Relaxed structures: C2/m NbSb2(20-1) on P-3m1 SrMg2N2(10-11)

1 cell of NbSb2(20-1) on 1 of SrMg2N2(10-11), with [010] along [1-210]; the film is strained by −1.5% and −3.3% in the plane and +1.7% along its normal. The learned potential PET-MAD placed the film on the substrate, for up to three pairs of terminations. DFT then relaxed up to 6 Å on each side of the interface, with the rest of the substrate held and the rest of the film rigid, and the same atoms of each slab alone.

The interface (14 Mg, 14 N, 6 Nb, 12 Sb and 7 Sr atoms), relaxed in r2SCAN+rVV10:
53
Lattice="3.6027 0 0 -1.8013 7.0607 0 0 0 48" pbc="T T F"
Mg -0.004 2.776 7.093
N 1.799 3.717 7.601
Sr 0.003 5.916 7.555
N -0.002 0.815 8.004
Mg 1.798 1.743 8.685
Mg 1.8 4.224 9.68
N -0.001 5.171 10.37
Sr 0 0.129 10.56
N 1.801 2.227 10.739
Mg -0.001 3.183 11.378
Mg 0 5.588 12.512
N 1.801 6.552 13.197
Sr 1.801 1.546 13.344
N 0 3.601 13.491
Mg 1.801 4.564 14.176
Mg 1.801 6.967 15.311
N 1.801 0.87 15.996
Sr 0 2.925 16.142
N 1.801 4.98 16.289
Mg 0 5.943 16.974
Mg 1.801 1.285 18.11
N 0 2.248 18.794
Sr 1.801 4.303 18.941
N 0 6.359 19.088
Mg 0 0.261 19.773
Mg -0.002 2.651 20.918
N 1.8 3.575 21.553
Sr -0.002 5.723 21.707
N -0.002 0.671 21.935
Mg 1.799 1.604 22.623
Mg 1.798 4.1 23.559
N -0.004 5.075 24.15
Sr 1.791 6.879 24.73
N 1.8 2.286 24.781
Mg -0.003 3.4 25.398
Sb 1.785 1.485 26.874
Sb 1.832 5.06 27.66
Nb 0.022 3.005 28.589
Nb 0.018 5.668 29.807
Sb 0.012 0.713 30.21
Sb 1.819 3.642 30.733
Sb 0.009 5.512 32.698
Sb 0.01 1.433 33.015
Nb 1.809 3.489 33.663
Nb 1.812 6.313 34.858
Sb 1.812 1.307 35.508
Sb 0.009 4.289 35.825
Sb 1.81 6.17 37.811
Sb 1.809 2.087 38.196
Nb 0.008 4.144 38.755
Nb 0.006 6.915 39.911
Sb 0.008 1.958 40.737
Sb 1.805 4.93 41.006

The slab of P-3m1 SrMg2N2(10-11) alone (14 Mg, 14 N and 7 Sr atoms), relaxed in r2SCAN+rVV10:
35
Lattice="3.6027 0 0 -1.8013 7.0607 0 0 0 32" pbc="T T F"
Mg -0.004 2.776 6.952
Sr 0.003 5.916 7.413
N 1.799 3.717 7.459
N -0.002 0.815 7.863
Mg 1.798 1.743 8.543
Mg 1.8 4.224 9.538
N -0.001 5.171 10.228
Sr 0 0.129 10.418
N 1.801 2.227 10.598
Mg -0.001 3.183 11.236
Mg 0 5.588 12.37
N 1.801 6.552 13.055
Sr 1.801 1.546 13.202
N 0 3.601 13.349
Mg 1.801 4.564 14.034
Mg 1.801 6.967 15.169
N 1.801 0.87 15.854
Sr 0 2.925 16.001
N 1.801 4.98 16.148
Mg 0 5.943 16.833
Mg 1.801 1.285 17.968
N 0 2.248 18.653
Sr 1.801 4.303 18.8
N 0 6.359 18.947
Mg 0 0.261 19.632
Mg 0 2.668 20.77
N 1.801 3.618 21.411
Sr 0.001 5.72 21.582
N 0 0.665 21.783
Mg 1.801 1.62 22.458
Mg 1.802 4.106 23.459
N 0 5.035 24.133
N 1.801 2.132 24.537
Sr 1.802 6.99 24.577
Mg 0 3.075 25.029

The strained slab of C2/m NbSb2(20-1) alone (6 Nb and 12 Sb atoms), relaxed in r2SCAN+rVV10:
18
Lattice="3.6027 0 0 -1.8013 7.0607 0 0 0 26.88" pbc="T T F"
Sb 1.812 4.885 6.768
Sb 1.802 0.77 6.87
Nb 0.011 2.855 7.75
Nb 0.008 5.605 8.926
Sb 0.007 0.62 9.444
Sb 1.806 3.567 9.872
Sb 0.004 5.444 11.878
Sb 0.005 1.365 12.195
Nb 1.804 3.421 12.843
Nb 1.806 6.245 14.038
Sb 1.806 1.239 14.688
Sb 0.004 4.221 15.005
Sb 1.804 6.102 16.991
Sb 1.803 2.019 17.376
Nb 0.002 4.076 17.935
Nb 0 6.846 19.091
Sb 0.003 1.89 19.917
Sb 1.8 4.862 20.186
